Relaxed surfaces of GeSi7C8 (P63mc)

Miller indices refer to the conventional cell with roughly a = 6.2 Å, c = 10.1 Å. A slab's termination, or an adsorbate's site, needn't be the most stable one. Unless it was free, the lattice is the bulk crystal's, which may come from another functional.

A (10-10) slab (32 C, 4 Ge and 28 Si atoms), relaxed in r2SCAN with the first 25 atoms held:
64
Lattice="6.1911 0 0 0 10.1426 0 0 0 23.7558" pbc="T T F"
Ge 3.096 0.009 10.524
C 0 1.893 10.524
C 3.096 1.978 10.524
Si 0 5.069 10.528
Ge 3.096 5.081 10.524
C 0 6.964 10.525
C 3.096 7.049 10.524
Si 0 10.14 10.521
Si 1.537 2.54 11.424
Si 4.655 2.54 11.424
C 1.502 4.428 11.444
C 4.689 4.428 11.444
Si 0 7.602 12.312
Si 3.096 7.612 12.325
C 0 9.511 12.312
C 3.096 9.499 12.364
C 1.548 1.893 13.205
C 4.643 1.893 13.205
Si 1.545 5.069 13.204
Si 4.646 5.069 13.204
C 1.547 6.964 13.205
C 4.644 6.964 13.205
Si 1.551 10.14 13.207
Si 4.64 10.14 13.207
C 0 4.428 14.046
C 0 9.426 7.085
C 3.096 9.426 7.129
Si 0 7.712 7.162
Si 3.096 7.709 7.181
Si 1.538 0.056 7.735
Si 4.653 0.056 7.735
C 1.544 6.85 7.742
C 4.648 6.85 7.742
C 1.545 1.89 7.907
C 4.646 1.89 7.907
Si 1.537 5.008 7.974
Si 4.654 5.008 7.974
C 3.096 4.376 8.647
Si 0 2.459 8.678
Si 3.096 2.467 8.654
C 0 4.388 8.74
C 1.497 9.508 9.602
C 4.694 9.508 9.602
Si 1.533 7.653 9.653
Si 4.658 7.653 9.653
Si 0 2.551 14.086
Si 3.096 2.579 14.051
C 3.096 4.443 14.08
Si 1.605 7.566 15.03
Si 4.586 7.566 15.03
C 1.588 9.459 14.963
C 4.603 9.459 14.963
Si 3.096 10.137 15.643
C 3.096 6.953 15.839
C 0 7.09 15.785
C 0 1.815 15.999
C 3.096 1.794 15.987
Si 3.096 5.133 15.979
Ge 0 9.939 15.969
Ge 0 5.162 16.052
Si 1.546 2.642 16.563
Si 4.645 2.642 16.563
C 1.599 4.352 16.668
C 4.592 4.352 16.668

A (11-20) slab (64 C, 8 Ge and 56 Si atoms), relaxed in r2SCAN with the first 64 atoms held:
128
Lattice="10.1426 0 0 0 10.7232 0 0 0 24.7797" pbc="T T F"
C 1.893 0 10.046
Si 5.069 0.003 10.046
C 6.964 0 10.046
Si 7.602 1.787 10.046
C 9.511 1.787 10.046
C 4.428 3.522 10.046
Si 2.54 3.561 10.046
Ge 0.009 5.362 10.046
C 1.978 5.362 10.046
Ge 5.081 5.362 10.046
C 7.049 5.362 10.046
Si 7.612 7.162 10.046
C 9.499 7.201 10.046
Si 2.531 8.936 10.046
C 4.44 8.936 10.046
Si 10.14 10.72 10.046
C 4.428 0.92 11.548
C 9.499 9.803 11.548
Si 2.54 0.9 11.582
C 1.893 2.681 11.594
Si 5.069 2.679 11.59
C 6.964 2.681 11.593
Si 10.14 2.682 11.596
C 9.499 4.442 11.639
Si 7.612 4.462 11.605
Si 2.54 6.262 11.605
C 4.428 6.281 11.639
C 1.893 8.043 11.593
Si 5.069 8.041 11.596
C 6.964 8.042 11.594
Si 10.14 8.044 11.59
Si 7.612 9.823 11.582
Ge 0.009 0 13.141
C 1.978 0 13.141
Ge 5.081 0 13.141
C 7.049 0 13.141
Si 7.612 1.8 13.141
C 9.499 1.84 13.141
Si 2.531 3.574 13.141
C 4.44 3.574 13.141
C 1.893 5.361 13.141
Si 5.069 5.365 13.141
C 6.964 5.362 13.141
Si 10.14 5.358 13.141
Si 7.602 7.149 13.141
C 9.511 7.149 13.141
Si 2.54 8.923 13.141
C 4.428 8.884 13.141
C 9.499 4.442 14.643
C 4.428 6.281 14.643
Si 2.54 0.9 14.7
C 4.428 0.92 14.734
C 1.893 2.681 14.688
Si 5.069 2.679 14.692
C 6.964 2.681 14.689
Si 10.14 2.682 14.686
Si 7.612 4.462 14.678
Si 2.54 6.262 14.678
C 1.893 8.043 14.689
Si 5.069 8.041 14.686
C 6.964 8.042 14.688
Si 10.14 8.044 14.692
Si 7.612 9.823 14.7
C 9.499 9.803 14.734
C 7.014 0.003 6.907
C 1.943 10.721 6.907
C 9.426 1.819 6.991
C 1.842 5.349 6.956
C 6.913 5.374 6.956
C 4.355 8.904 6.991
Ge 0.102 0.151 7.07
C 4.355 3.627 7.056
C 9.426 7.096 7.056
Ge 5.174 10.572 7.07
Si 7.702 1.616 7.206
Si 2.616 3.773 7.226
Si 5.17 5.202 7.159
Si 0.099 5.521 7.159
Si 7.688 6.95 7.226
Si 2.631 9.107 7.206
Si 2.524 0.889 8.44
C 9.469 4.413 8.412
Si 7.591 4.462 8.422
Si 2.52 6.261 8.422
C 4.397 6.31 8.412
Si 7.595 9.835 8.44
C 4.405 0.923 8.5
C 1.864 2.654 8.489
Si 5.044 2.67 8.47
C 6.93 2.699 8.49
Si 10.124 2.678 8.457
C 1.859 8.025 8.49
Si 5.053 8.046 8.457
C 6.935 8.069 8.489
Si 10.115 8.054 8.47
C 9.476 9.8 8.5
C 6.935 0.024 16.245
C 9.481 1.766 16.248
C 4.41 8.957 16.248
C 1.863 10.7 16.245
Si 10.118 0.005 16.278
Si 7.585 1.791 16.29
C 4.402 3.533 16.276
Si 2.522 3.552 16.302
C 1.952 5.342 16.256
Ge 5.066 5.357 16.294
C 7.023 5.381 16.256
Ge 10.137 5.366 16.294
Si 7.593 7.171 16.302
C 9.473 7.191 16.276
Si 2.513 8.933 16.29
Si 5.046 10.718 16.278
Si 2.622 1.077 17.521
Si 7.701 4.245 17.543
Si 2.629 6.478 17.543
Si 7.693 9.646 17.521
Si 5.173 2.473 17.575
Si 0.103 2.814 17.578
Si 5.174 7.909 17.578
Si 0.102 8.25 17.575
C 4.356 0.907 17.723
C 9.427 9.817 17.723
C 1.849 2.653 17.783
C 6.912 2.674 17.785
C 9.424 4.367 17.792
C 4.353 6.356 17.792
C 1.84 8.049 17.785
C 6.92 8.071 17.783

A (10-11) slab (48 C, 6 Ge and 42 Si atoms), relaxed in r2SCAN with the first 42 atoms held:
96
Lattice="6.1911 0 0 3.0955 11.4725 0 0 0 28.1204" pbc="T T F"
C 3.096 2.269 11.249
Si 3.096 5.886 11.199
Si 6.191 5.888 11.215
C 6.191 2.254 11.301
C 1.548 4.904 11.69
C 4.643 4.904 11.69
C 3.096 10.64 11.69
C 6.191 10.715 11.73
C 6.191 7.539 12.132
C 3.096 7.573 12.091
Si 4.632 10.792 12.789
Si 7.75 10.792 12.789
Ge 3.096 1.986 13.18
Si 6.191 1.974 13.178
Si 4.646 7.711 13.176
Si 7.736 7.711 13.176
Si 1.537 4.644 13.567
Si 4.655 4.644 13.567
C 1.502 0.979 13.689
C 4.689 0.979 13.689
C 3.096 3.726 14.1
C 6.191 3.651 14.061
C 4.644 9.387 14.061
C 7.738 9.387 14.061
C 4.689 6.322 14.432
C 7.693 6.322 14.432
Si 3.096 9.548 15.142
Si 6.191 9.534 15.149
Si 1.545 0.723 15.543
Si 4.646 0.723 15.543
Si 6.191 6.46 15.542
Ge 3.096 6.469 15.55
Si 6.191 3.38 15.939
Si 3.096 3.382 15.955
C 3.096 11.236 15.989
C 6.191 11.221 16.041
C 1.547 2.398 16.43
C 4.644 2.398 16.43
C 6.191 8.135 16.43
C 3.096 8.209 16.47
C 6.191 5.067 16.831
C 3.096 5.033 16.872
C 3.096 0.828 7.356
C 6.191 0.873 7.357
C 6.191 10.926 7.536
C 3.096 10.966 7.509
Ge 6.191 4.55 7.944
Si 1.557 1.619 8.067
Si 4.634 1.619 8.067
Si 4.627 10.388 8.399
Si 7.755 10.388 8.399
Si 3.096 4.302 8.72
C 1.555 3.389 8.803
C 4.636 3.389 8.803
Si 4.646 7.083 8.912
Si 7.737 7.083 8.912
C 3.096 6.076 9.268
C 6.191 6.199 9.322
C 1.545 0.427 9.525
C 4.646 0.427 9.525
C 4.582 8.853 9.566
C 7.8 8.853 9.566
Si 3.096 0.59 10.491
Si 6.191 0.575 10.5
Si 1.535 3.214 10.777
Si 4.656 3.214 10.777
Si 3.096 8.992 10.761
Ge 6.191 8.994 10.762
Si 4.656 8.313 17.535
Si 7.726 8.313 17.535
Si 1.539 5.208 17.892
Si 4.652 5.208 17.892
Ge 3.096 10.928 17.95
Si 6.191 10.919 17.932
Si 1.558 2.184 18.349
Si 4.633 2.184 18.349
C 4.698 9.933 18.452
C 7.684 9.933 18.452
C 4.642 6.854 18.747
C 7.74 6.854 18.747
C 3.096 1.206 18.81
C 6.191 1.288 18.865
C 1.578 3.865 19.224
C 4.613 3.865 19.224
Si 3.096 7.045 19.818
Si 6.191 7.046 19.797
Si 3.096 4.483 20.095
Ge 6.191 4.379 20.417
Si 4.624 9.558 20.437
Si 7.758 9.558 20.437
Si 3.096 0.485 20.529
Si 6.191 0.525 20.567
C 6.191 8.616 20.616
C 3.096 8.6 20.667
C 4.642 11.309 21.065
C 7.74 11.309 21.065

A (21-30) slab (96 C, 12 Ge and 84 Si atoms), relaxed in r2SCAN with the first 72 atoms held:
192
Lattice="10.1426 0 0 0 16.38 0 0 0 25.7707" pbc="T T F"
Si 2.54 2.348 10.685
C 4.428 2.374 10.715
Si 2.531 10.53 10.675
C 4.44 10.53 10.675
Si 7.612 0.581 11.025
Si 7.612 8.788 11.01
C 9.499 8.826 11.003
C 9.499 0.568 11.062
Si 5.069 15.208 11.348
Ge 0.009 7.02 11.351
C 1.978 7.02 11.351
Ge 5.081 7.02 11.351
C 7.049 7.02 11.351
C 1.893 15.21 11.351
C 6.964 15.21 11.35
Si 10.14 15.212 11.353
C 4.428 13.472 11.639
C 4.428 5.214 11.698
Si 2.54 5.252 11.691
Si 2.54 13.459 11.676
Si 7.602 3.51 12.026
C 9.511 3.51 12.026
Si 7.612 11.692 12.016
C 9.499 11.666 11.987
C 1.893 1.755 12.364
Si 5.069 1.758 12.363
C 6.964 1.755 12.364
Si 10.14 1.752 12.365
C 1.893 9.945 12.363
Si 5.069 9.944 12.367
C 6.964 9.945 12.364
Si 10.14 9.946 12.361
Si 2.531 0 12.702
C 4.44 0 12.702
Si 2.54 8.198 12.711
C 4.428 8.224 12.741
Si 7.612 14.638 13.037
C 9.499 14.676 13.029
Si 7.612 6.431 13.052
C 9.499 6.418 13.089
C 1.893 4.68 13.377
Si 5.069 4.678 13.375
C 6.964 4.68 13.377
Si 10.14 4.682 13.38
Ge 0.009 12.87 13.377
C 1.978 12.87 13.377
Ge 5.081 12.87 13.377
C 7.049 12.87 13.377
Si 2.54 2.929 13.703
C 4.428 2.942 13.665
Si 2.54 11.102 13.717
C 4.428 11.064 13.725
C 9.499 1.136 14.013
Si 7.612 1.162 14.043
Si 7.602 9.36 14.053
C 9.511 9.36 14.053
C 1.893 7.605 14.39
Si 5.069 7.608 14.39
C 6.964 7.605 14.39
Si 10.14 7.602 14.391
C 1.893 15.795 14.39
Si 5.069 15.794 14.393
C 6.964 15.795 14.391
Si 10.14 15.796 14.387
Si 2.531 5.85 14.728
C 4.44 5.85 14.728
Si 2.54 14.048 14.738
C 4.428 14.074 14.768
Si 7.612 4.108 15.063
C 9.499 4.146 15.056
Si 7.612 12.281 15.078
C 9.499 12.268 15.115
C 9.427 5.263 7.033
C 9.427 13.487 7.01
Si 7.712 5.116 7.235
Si 7.718 13.311 7.219
C 1.851 3.516 7.302
C 6.916 3.534 7.3
C 1.964 11.68 7.261
C 7.006 11.685 7.254
Ge 5.17 11.535 7.425
Ge 0.126 11.873 7.383
Si 5.175 3.395 7.521
Si 0.115 3.76 7.469
C 4.351 1.838 7.611
C 4.356 9.888 7.682
Si 2.625 2.027 7.851
Si 2.63 10.152 7.871
C 9.445 16.305 8.025
C 9.446 8.155 8.107
Si 0.06 6.488 8.198
C 6.887 6.488 8.197
Si 7.725 8.139 8.213
Si 0.077 14.668 8.19
C 6.88 14.668 8.192
Si 7.735 16.31 8.186
C 1.88 6.432 8.334
C 1.894 14.608 8.333
Si 5.086 6.378 8.504
Si 5.084 14.542 8.522
Si 2.482 4.745 8.565
C 4.401 4.701 8.603
Si 2.499 12.921 8.565
C 4.399 12.883 8.616
Si 7.61 2.931 8.914
C 9.485 2.962 8.948
Si 7.61 11.102 8.919
C 9.489 11.082 8.99
C 1.966 1.14 9.324
Ge 0.007 1.163 9.279
Ge 5.059 1.165 9.272
C 7.013 1.184 9.314
C 1.873 9.33 9.334
Si 5.048 9.353 9.287
C 6.928 9.376 9.319
Si 10.128 9.355 9.3
Si 2.493 7.562 9.594
C 4.398 7.631 9.599
Si 2.5 15.733 9.607
C 4.404 15.753 9.667
C 9.508 5.815 9.947
Si 7.655 5.818 10.032
Si 7.649 14.016 10.046
C 9.518 14.04 9.999
Si 0.016 4.107 10.337
C 1.911 4.09 10.334
C 6.963 4.085 10.326
Si 0.016 12.294 10.33
C 1.912 12.276 10.33
Si 5.073 12.269 10.349
C 6.964 12.275 10.319
Si 5.075 4.081 10.367
Ge 0.011 2.347 15.397
Ge 5.101 2.324 15.412
C 7.076 2.342 15.421
C 1.978 2.351 15.426
Si 0.003 10.535 15.393
C 1.894 10.536 15.417
Si 5.078 10.505 15.4
C 6.975 10.533 15.404
Si 2.582 0.589 15.702
Si 2.563 8.789 15.717
C 4.439 8.777 15.728
C 4.435 0.52 15.763
C 9.477 6.983 16.033
Si 7.591 7.044 16.104
C 9.481 15.207 16.071
Si 7.555 15.26 16.13
C 1.859 5.262 16.426
C 6.942 5.299 16.412
Si 10.116 5.28 16.437
C 1.854 13.446 16.419
C 6.947 13.491 16.406
Si 5.057 5.286 16.453
Si 5.057 13.473 16.454
Si 10.109 13.47 16.453
Si 2.537 3.54 16.84
C 4.41 3.582 16.83
Si 2.526 11.715 16.811
C 4.417 11.73 16.754
C 9.463 10.023 17.137
Si 0.014 0.035 17.242
Si 7.56 1.678 17.217
Si 7.58 9.952 17.172
C 9.455 1.695 17.259
C 7.091 8.214 17.405
Ge 10.042 8.214 17.389
C 6.946 16.373 17.409
Si 2.654 14.669 17.54
C 1.816 16.32 17.546
Si 5.127 16.309 17.539
Si 2.652 6.491 17.552
Ge 5.173 8.138 17.619
C 1.855 8.151 17.573
C 4.369 6.418 17.699
C 4.373 14.642 17.676
Si 7.683 4.416 17.852
Si 7.687 12.653 17.87
C 9.425 4.617 18.003
C 9.427 12.874 18.05
Si 0.102 3.063 18.224
Si 0.104 11.312 18.199
Si 5.181 2.721 18.27
Si 5.179 10.953 18.258
C 1.839 2.915 18.44
C 6.92 2.934 18.44
C 1.838 11.133 18.439
C 6.923 11.158 18.433
Si 2.631 1.329 18.492
Si 2.631 9.548 18.522
C 4.351 1.198 18.652
C 4.348 9.473 18.761

A (0001) slab (32 C, 4 Ge and 28 Si atoms), relaxed in r2SCAN with the first 32 atoms held:
64
Lattice="6.1911 0 0 -3.0955 5.3616 0 0 0 32.3018" pbc="T T F"
C 3.096 0 12.021
C -1.547 2.681 12.021
C 1.547 2.681 12.021
C 0 0 12.106
Si 1.559 0.9 12.669
Si 4.632 0.9 12.669
Si 0 3.574 12.66
Si 3.096 3.561 12.669
C 1.593 0.92 14.557
C 4.598 0.92 14.557
C 3.096 3.522 14.557
C 0 3.574 14.568
Ge 0 0 15.209
Si 3.096 0.003 15.197
Si 1.551 2.679 15.197
Si 4.64 2.679 15.197
C 3.096 0 17.093
C -1.548 2.681 17.093
C 1.548 2.681 17.093
C 0 0 17.178
Si 0 1.8 17.74
Si 3.096 1.787 17.731
Si -1.537 4.462 17.74
Si 1.537 4.462 17.74
C 0 1.84 19.628
C 3.096 1.787 19.64
C -1.502 4.442 19.628
C 1.502 4.442 19.628
Ge 0 0 20.281
Si -1.545 2.682 20.269
Si 1.545 2.682 20.269
Si 0 5.358 20.269
C 0 0 7.128
C 3.096 0.005 7.197
C 1.552 2.678 7.197
C 4.639 2.678 7.197
Si 0 1.773 7.516
Si -1.56 4.475 7.516
Si 1.56 4.475 7.516
Si 3.096 1.787 7.577
C 0 1.839 9.516
C -1.503 4.442 9.516
C 1.503 4.442 9.516
C 3.096 1.787 9.556
Ge 0 0 10.112
Si -1.545 2.682 10.105
Si 1.545 2.682 10.105
Si 0 5.359 10.105
C 3.096 0.004 22.182
C 1.551 2.679 22.182
C 4.64 2.679 22.182
C 0 0 22.263
Si 1.543 0.891 22.833
Si 4.649 0.891 22.833
Si 0 3.574 22.769
Si 3.096 3.58 22.833
C 1.558 0.9 24.75
C 4.633 0.9 24.75
C 0 3.574 24.741
C 3.096 3.562 24.75
Si 3.096 0.02 25.155
Si 1.565 2.671 25.155
Si 4.626 2.671 25.155
Ge 0 0 25.837

A (10-12) slab (48 C, 6 Ge and 42 Si atoms), relaxed in r2SCAN with the first 36 atoms held:
96
Lattice="6.1911 0 0 0 14.7601 0 0 0 24.7944" pbc="T T F"
Si 0 6.112 10.476
Si 3.096 6.128 10.474
C 0 1.342 10.634
C 3.096 1.296 10.662
Si 1.559 12.854 11.092
Si 4.632 12.854 11.092
C 0 4.375 11.24
C 3.096 11.755 11.24
C 3.096 4.433 11.302
C 0 11.813 11.302
Si 1.551 1.124 11.707
Si 4.64 1.124 11.707
Si 1.551 8.506 11.704
Si 4.64 8.506 11.704
C 3.096 7.454 11.818
C 0 7.424 11.862
Si 1.537 4.166 12.329
Si 4.655 4.166 12.329
C 1.593 14.166 12.45
C 4.598 14.166 12.45
Si 0 10.892 12.948
Si 3.096 10.895 12.932
C 1.548 2.427 13.082
C 4.643 2.427 13.082
C 1.548 9.808 13.082
C 4.643 9.808 13.082
Si 0 6.555 13.55
Si 3.096 13.94 13.545
Ge 3.096 6.566 13.556
Ge 0 13.946 13.556
C 1.502 5.449 13.714
C 4.689 5.449 13.714
Si 0 2.233 14.158
Si 3.096 2.217 14.16
C 0 12.161 14.346
C 3.096 12.207 14.319
C 0 6.09 7.335
C 3.096 6.055 7.337
C 0 0.977 7.618
C 3.096 1.005 7.637
C 3.096 7.407 7.647
Si 1.538 1.855 7.685
Si 4.653 1.855 7.685
C 0 7.438 7.66
Si 1.538 5.266 7.984
Si 4.653 5.266 7.984
C 0 11.435 8.079
C 3.096 11.387 8.197
Si 1.553 12.255 8.278
Si 4.638 12.255 8.278
C 1.499 3.455 8.612
C 4.692 3.455 8.612
Si 1.557 7.933 8.573
Si 4.634 7.933 8.573
Si 0 0.031 9.213
Si 3.096 0.03 9.218
C 1.548 13.742 9.376
C 4.643 13.742 9.376
C 1.547 6.305 9.534
C 4.644 6.305 9.534
Si 0 3.141 9.807
Ge 3.096 3.148 9.822
Ge 0 10.433 9.766
Si 3.096 10.421 9.777
C 1.592 9.298 9.924
C 4.599 9.298 9.924
Si 1.539 8.973 14.796
Si 4.652 8.973 14.796
C 0 7.906 14.932
C 0 0.511 15.012
C 3.096 0.458 14.954
C 3.096 7.965 14.993
Si 1.547 4.634 15.442
Si 4.644 4.634 15.442
Si 1.558 11.989 15.371
Si 4.633 11.989 15.371
C 0 3.601 15.513
C 3.096 3.573 15.542
Si 1.558 0.249 16.095
Si 4.633 0.249 16.095
C 1.53 10.259 16.145
C 4.661 10.259 16.145
Si 0 6.745 16.378
Si 3.096 6.821 16.453
C 1.554 5.975 16.719
C 4.637 5.975 16.719
C 1.549 13.253 16.789
C 4.642 13.253 16.789
Si 3.096 2.389 16.964
Si 0 10.688 17.017
Ge 0 2.433 17.055
C 1.595 1.579 17.357
C 4.596 1.579 17.357
Ge 3.096 10.048 17.503
Si 3.096 12.593 17.496
Si 0 12.865 17.975

A (20-21) slab (64 C, 8 Ge and 56 Si atoms), relaxed in r2SCAN with the first 49 atoms held:
128
Lattice="6.1911 0 0 3.0955 20.9818 0 0 0 25.7824" pbc="T T F"
C 6.191 8.714 10.673
C 1.548 6.048 10.838
C 4.643 6.048 10.838
C 3.096 16.538 10.839
C 6.191 16.621 10.86
C 3.096 3.381 11.003
C 6.191 3.379 11.057
C 4.598 13.852 11.079
C 7.784 13.852 11.079
Si 3.096 19.61 11.647
Si 1.545 9.118 11.651
Si 4.646 9.118 11.651
Ge 6.191 19.621 11.653
C 6.191 0.46 12.134
C 4.644 10.951 12.134
C 7.738 10.951 12.134
C 3.096 0.542 12.156
Si 1.537 6.219 12.725
Si 4.655 6.219 12.725
Si 3.096 16.699 12.729
Si 6.191 16.705 12.744
Ge 3.096 3.542 12.949
Si 6.191 3.53 12.949
Si 4.64 14.022 12.944
Si 7.742 14.022 12.944
Si 1.537 0.856 13.17
Si 4.655 0.856 13.17
C 1.502 8.049 13.189
C 4.689 8.049 13.189
Si 6.191 11.339 13.161
Si 3.096 11.352 13.151
C 3.096 18.544 13.217
C 6.191 18.52 13.265
C 6.191 5.363 13.43
C 4.643 15.854 13.43
C 7.739 15.854 13.43
C 3.096 5.445 13.452
C 3.096 13.187 13.595
C 6.191 13.185 13.649
C 1.502 2.676 13.671
C 4.689 2.676 13.671
Ge 3.096 8.445 14.245
Si 6.191 8.434 14.238
Si 4.646 18.924 14.243
Si 7.736 18.924 14.243
C 3.096 10.348 14.748
C 6.191 10.266 14.725
C 4.644 20.756 14.726
C 7.738 20.756 14.726
Ge 6.191 4.789 7.289
C 3.096 1.073 7.548
C 6.191 1.122 7.541
Si 1.534 7.584 7.827
Si 4.657 7.584 7.827
C 3.096 20.793 8.002
C 6.191 20.758 8.035
Si 1.56 2.017 8.057
Si 4.631 2.017 8.057
Si 3.096 4.769 8.058
C 1.605 9.276 8.126
C 4.586 9.276 8.126
C 3.096 6.606 8.167
C 6.191 6.659 8.207
C 1.563 3.892 8.368
C 4.628 3.892 8.368
Ge 6.191 9.902 8.923
Si 3.096 9.867 8.987
Si 4.628 20.46 9.002
Si 7.754 20.46 9.002
C 3.096 11.598 9.595
C 1.546 1.194 9.748
C 4.646 1.194 9.748
C 6.191 11.68 9.694
Ge 6.191 14.569 10.037
Si 6.191 6.905 10.143
Si 3.096 6.918 10.2
Si 1.536 4.195 10.338
Si 4.655 4.195 10.338
Si 4.653 17.409 10.34
Si 7.729 17.409 10.34
Si 4.588 12.027 10.519
Si 7.794 12.027 10.519
C 4.586 19.24 10.492
C 7.796 19.24 10.492
Si 3.096 1.582 10.649
Si 3.096 14.663 10.607
Si 6.191 1.569 10.663
C 3.096 8.732 10.654
Si 6.191 5.427 15.348
Si 3.095 5.436 15.372
Si 4.654 16.09 15.351
Si 7.728 16.09 15.351
Si 6.191 13.32 15.545
Ge 3.096 13.333 15.56
Si 3.096 0.223 15.701
Si 6.191 0.2 15.695
Si 1.564 2.841 15.675
Si 4.626 2.841 15.675
Si 4.658 10.691 15.739
Si 7.724 10.691 15.739
C 6.191 7.304 15.777
C 4.677 17.92 15.823
C 7.705 17.92 15.823
C 1.547 4.677 15.948
C 4.644 4.678 15.948
C 3.096 7.274 15.863
C 6.191 15.229 16.013
C 3.096 15.324 16.049
C 3.095 1.94 16.128
C 6.191 1.939 16.066
C 4.696 12.471 16.286
C 7.686 12.471 16.286
Si 6.191 18.716 16.58
Si 1.535 7.665 16.699
Si 4.656 7.665 16.699
Ge 3.096 18.667 16.91
C 1.543 9.413 17.371
C 4.648 9.413 17.371
Si 6.191 14.938 17.853
Si 3.096 14.977 17.878
Si 3.096 10.084 18.13
Si 6.191 10.082 18.154
Si 4.652 12.594 18.275
Si 7.73 12.594 18.275
C 4.644 14.426 18.527
C 7.739 14.426 18.527
C 3.096 11.716 18.669
C 6.191 11.706 18.715

A (20-23) slab (80 C, 10 Ge and 70 Si atoms), relaxed in r2SCAN with the first 80 atoms held:
160
Lattice="6.1911 0 0 3.0955 25.8884 0 0 0 26.8535" pbc="T T F"
C 4.598 15.962 11.124
C 7.784 15.962 11.124
C 3.096 2.969 11.185
C 6.191 3.011 11.151
Si 1.551 10.254 11.191
Si 4.64 10.254 11.191
Ge 3.096 23.207 11.199
Si 6.191 23.196 11.195
C 6.191 6.099 11.319
C 4.643 19.043 11.319
C 7.739 19.043 11.319
C 3.096 6.166 11.372
C 3.096 9.229 11.453
C 6.191 9.205 11.501
C 4.689 22.124 11.515
C 7.693 22.124 11.515
Si 3.096 12.794 12.066
Si 6.191 12.793 12.082
Si 4.655 25.749 12.067
Si 7.728 25.749 12.067
Si 1.551 2.948 12.244
Si 4.64 2.948 12.244
Si 3.096 15.895 12.24
Ge 6.191 15.902 12.25
Si 1.537 6.047 12.427
Si 4.655 6.047 12.427
C 1.548 11.739 12.369
C 4.643 11.739 12.369
Si 3.096 18.988 12.416
Si 6.191 19.004 12.412
C 3.096 24.749 12.422
C 6.191 24.682 12.37
C 1.593 1.352 13.224
C 4.598 1.352 13.224
Ge 3.096 8.597 13.3
Si 6.191 8.586 13.295
C 6.191 14.248 13.286
C 3.096 14.289 13.252
Si 4.646 21.533 13.291
Si 7.736 21.533 13.291
C 1.548 4.433 13.42
C 4.643 4.433 13.42
C 3.096 17.378 13.419
C 6.191 17.444 13.473
C 1.502 7.514 13.615
C 4.689 7.514 13.615
C 3.096 20.484 13.602
C 6.191 20.507 13.554
Si 1.537 11.139 14.167
Si 4.655 11.139 14.167
Si 3.096 24.072 14.182
Si 6.191 24.072 14.166
Si 3.096 1.285 14.34
Si 4.646 14.226 14.344
Si 7.736 14.226 14.344
Ge 6.191 1.292 14.35
Si 3.096 4.379 14.517
Si 6.191 4.394 14.512
C 3.096 10.139 14.523
C 6.191 10.072 14.47
Si 4.632 17.326 14.527
Si 7.75 17.326 14.527
C 4.644 23.017 14.47
C 7.738 23.017 14.47
C 4.689 12.631 15.325
C 7.693 12.631 15.325
Si 1.545 6.923 15.392
Si 4.646 6.923 15.392
Si 3.096 19.864 15.396
Ge 6.191 19.876 15.4
C 3.096 25.526 15.386
C 6.191 25.568 15.352
C 3.096 2.768 15.52
C 4.644 15.712 15.52
C 7.738 15.712 15.52
C 6.191 2.834 15.573
C 3.096 5.874 15.702
C 6.191 5.898 15.654
C 4.598 18.793 15.716
C 7.784 18.793 15.716
C 3.096 7.199 7.276
C 6.191 7.236 7.266
C 3.096 8.578 7.359
C 6.191 8.615 7.372
Si 1.536 6.487 8.035
Si 4.655 6.487 8.035
Si 1.539 3.057 8.183
Si 4.653 3.057 8.183
Si 1.558 9.199 8.22
Si 4.633 9.199 8.22
C 3.096 2.241 8.273
C 6.191 2.208 8.261
Ge 6.191 12.059 8.627
C 1.498 4.796 8.864
C 4.693 4.796 8.864
C 1.555 10.796 9.272
C 4.636 10.796 9.272
Si 3.095 11.699 9.338
C 6.191 18.448 9.283
C 3.096 18.481 9.273
C 1.546 7.762 9.422
C 4.645 7.762 9.422
C 6.191 19.839 9.374
C 3.096 19.871 9.381
Si 3.096 1.358 9.921
Si 6.191 1.354 9.918
Si 4.631 17.724 10.045
Si 7.751 17.724 10.045
Ge 3.096 4.639 10.091
Si 6.191 4.628 10.078
Si 4.652 14.384 10.114
Si 7.73 14.384 10.115
C 3.095 13.35 10.198
Si 4.652 20.518 10.227
Si 7.73 20.518 10.228
C 6.191 13.429 10.27
C 1.549 0.476 10.352
C 4.643 0.476 10.352
Si 3.096 7.709 10.401
Si 6.191 7.695 10.407
Si 6.191 9.14 16.075
Si 3.096 9.217 16.127
Si 6.191 13.06 16.341
Si 4.635 22.448 16.308
Si 7.747 22.448 16.308
Si 4.656 25.501 16.414
Si 7.726 25.501 16.414
C 1.557 8.422 16.496
C 4.634 8.422 16.497
Si 1.536 2.713 16.608
Si 4.655 2.713 16.608
Ge 3.096 12.816 16.64
Si 3.095 15.67 16.582
Si 6.191 15.701 16.582
C 3.096 21.411 16.585
C 6.191 21.477 16.643
Si 3.095 4.949 17.292
C 4.624 23.937 17.474
C 7.758 23.937 17.474
C 1.557 1.089 17.57
C 4.634 1.089 17.57
C 3.095 17.113 17.63
Si 4.661 18.076 17.616
Si 7.721 18.076 17.616
Ge 6.191 5.567 17.713
C 6.191 17.088 17.679
C 1.568 4.206 17.872
C 4.622 4.206 17.873
Si 3.096 20.402 18.15
Si 6.191 20.469 18.208
Si 3.096 24.392 18.336
Si 6.191 0.928 18.629
C 4.648 19.676 18.56
C 7.734 19.676 18.56
Si 3.095 0.832 18.681
Ge 6.191 24.087 18.836
Si 1.575 3.071 19.332
Si 4.616 3.071 19.332
C 6.191 2.377 19.743
C 3.095 2.321 19.807
